Relaxed surfaces of Ba3Ru2O9 (R-3m)

Miller indices refer to the conventional cell with roughly a = 5.8 Å, c = 20.5 Å. A slab's termination, or an adsorbate's site, needn't be the most stable one. Unless it was free, the lattice is the bulk crystal's, which may come from another functional.

A (10-14) slab with O added as an adsorbate (6 Ba, 19 O and 4 Ru atoms, net moment 0.4 μB), relaxed in RPBE with the first 16 atoms held:
29
Lattice="5.7893 0 0 0 9.7651 0 0 0 23.1148" pbc="T T F"
O 5.684 7.916 6.044
O 1.41 5.488 6.84
O 4.183 5.48 6.839
Ru 5.688 6.391 6.92
Ba 2.789 2.982 8.19
O 5.689 2.725 8.273
Ba 5.684 0.036 8.506
O 2.789 0.164 8.55
O 5.688 7.041 8.643
Ba 2.793 6.798 9.096
O 1.283 4.494 9.995
O 4.303 4.499 9.991
Ru 5.683 3.201 10.105
O 1.338 1.71 10.303
O 4.23 1.72 10.294
Ru 2.789 0.232 10.5
O 1.421 8.69 10.608
O 4.166 8.679 10.582
Ba 5.675 6.396 11.5
O 2.734 6.118 12.067
Ba 2.735 3.33 12.243
O 5.484 3.628 12.161
O 2.832 0.654 12.324
Ba 5.693 0.261 12.573
O 0.227 2.768 13.194
Ru 2.787 6.838 13.751
O 4.318 7.721 13.754
O 1.322 7.815 13.82
O 2.782 5.417 14.753

A (10-14) slab with O added as an adsorbate (6 Ba, 19 O and 4 Ru atoms, net moment 1.6 μB), relaxed in RPBE with the first 16 atoms held:
29
Lattice="5.7893 0 0 0 9.7651 0 0 0 23.1148" pbc="T T F"
O 5.684 7.916 6.044
O 1.41 5.488 6.84
O 4.183 5.48 6.839
Ru 5.688 6.391 6.92
Ba 2.789 2.982 8.19
O 5.689 2.725 8.273
Ba 5.684 0.036 8.506
O 2.789 0.164 8.55
O 5.688 7.041 8.643
Ba 2.793 6.798 9.096
O 1.283 4.494 9.995
O 4.303 4.499 9.991
Ru 5.683 3.201 10.105
O 1.338 1.71 10.303
O 4.23 1.72 10.294
Ru 2.789 0.232 10.5
O 1.415 8.723 10.576
O 4.16 8.691 10.629
Ba 5.647 6.366 11.679
O 5.693 3.184 12.022
Ba 2.837 3.473 12.12
O 2.347 6.093 12.24
O 2.788 0.725 12.302
Ba 5.712 0.439 12.431
O 1.359 7.858 13.537
O 4.074 5.585 13.762
Ru 2.826 6.901 13.964
O 3.969 8.218 14.001
O 2.28 6.372 15.502

A (10-14) slab with Cl added as an adsorbate (6 Ba, 1 Cl, 18 O and 4 Ru atoms, net moment 0.2 μB), relaxed in RPBE with the first 16 atoms held:
29
Lattice="5.7893 0 0 0 9.7651 0 0 0 23.1148" pbc="T T F"
O 5.684 7.916 6.044
O 1.41 5.488 6.84
O 4.183 5.48 6.839
Ru 5.688 6.391 6.92
Ba 2.789 2.982 8.19
O 5.689 2.725 8.273
Ba 5.684 0.036 8.506
O 2.789 0.164 8.55
O 5.688 7.041 8.643
Ba 2.793 6.798 9.096
O 1.283 4.494 9.995
O 4.303 4.499 9.991
Ru 5.683 3.201 10.105
O 1.338 1.71 10.303
O 4.23 1.72 10.294
Ru 2.789 0.232 10.5
O 1.431 8.689 10.612
O 4.155 8.674 10.628
Ba 5.644 6.395 11.756
O 5.735 3.08 11.961
Ba 2.819 3.379 12.17
O 2.8 0.725 12.309
Ba 5.664 0.453 12.473
O 2.443 6.086 12.543
O 1.2 8.155 13.744
O 4.049 8.112 13.837
Ru 2.621 7.131 14.027
Cl 4.898 4.725 14.217
O 2.36 6.362 15.52

A (10-14) slab (6 Ba, 18 O and 4 Ru atoms), relaxed in RPBE with the first 16 atoms held:
28
Lattice="5.7893 0 0 0 9.7651 0 0 0 23.1148" pbc="T T F"
O 5.684 7.916 6.044
O 1.41 5.488 6.84
O 4.183 5.48 6.839
Ru 5.688 6.391 6.92
Ba 2.789 2.982 8.19
O 5.689 2.725 8.273
Ba 5.684 0.036 8.506
O 2.789 0.164 8.55
O 5.688 7.041 8.643
Ba 2.793 6.798 9.096
O 1.283 4.494 9.995
O 4.303 4.499 9.991
Ru 5.683 3.201 10.105
O 1.338 1.71 10.303
O 4.23 1.72 10.294
Ru 2.789 0.232 10.5
O 1.408 8.698 10.618
O 4.18 8.703 10.615
Ba 5.686 6.408 11.505
O 2.792 6.155 11.964
O 5.683 3.253 12.054
Ba 2.789 3.393 12.101
O 2.794 0.707 12.334
Ba 5.683 0.449 12.417
Ru 2.792 6.807 13.685
O 1.286 7.718 13.765
O 4.302 7.71 13.769
O 2.786 5.283 14.563
